Relaxed structures: P42/mnm TiO2(100) on F-43m AlSb(110)

2 cells of TiO2(100) on 1 of AlSb(110), with [010] along [1-10]; the film is strained by +4.2% and −5.0% in the plane and +0.9% along its normal. The learned potential PET-MAD placed the film on the substrate, for up to three pairs of terminations. DFT then relaxed up to 6 Å on each side of the interface, with the rest of the substrate held and the rest of the film rigid, and the same atoms of each slab alone.

The strained slab of P42/mnm TiO2(100) alone (32 O and 16 Ti atoms), relaxed in r2SCAN+rVV10:
48
Lattice="4.3594 0 0 0 6.1652 0 0 0 32" pbc="T T F"
O 0.202 2.981 7.014
O 0.201 6.064 7.014
Ti 0.73 1.439 7.915
Ti 0.73 4.522 7.915
O 1.911 2.982 8.713
O 1.911 6.064 8.713
O 4.004 1.44 9.357
O 4.004 4.523 9.357
Ti 2.974 2.985 10.206
Ti 2.975 6.067 10.205
O 2.171 1.441 11.067
O 2.171 4.524 11.067
O 4.355 2.983 11.651
O 4.355 6.065 11.651
Ti 0.835 1.437 12.526
Ti 0.835 4.519 12.526
O 1.704 2.982 13.413
O 1.704 6.064 13.413
O 3.882 1.444 13.955
O 3.882 4.527 13.955
Ti 3.015 2.979 14.841
Ti 3.015 6.062 14.841
O 2.145 1.434 15.729
O 2.145 4.517 15.729
O 4.326 2.974 16.27
O 4.326 6.056 16.27
Ti 0.835 1.437 17.157
Ti 0.835 4.519 17.157
O 1.704 2.982 18.044
O 1.704 6.064 18.044
O 3.882 1.444 18.586
O 3.882 4.527 18.586
Ti 3.015 2.979 19.472
Ti 3.015 6.062 19.472
O 2.193 1.442 20.358
O 2.193 4.525 20.358
O 0.001 2.984 20.933
O 0.001 6.066 20.933
Ti 0.789 1.442 21.792
Ti 0.789 4.524 21.792
O 1.823 2.982 22.653
O 1.823 6.064 22.653
O 4.098 1.444 23.292
O 4.098 4.527 23.292
Ti 2.912 2.974 24.085
Ti 2.912 6.057 24.085
O 2.383 1.439 24.989
O 2.383 4.521 24.989
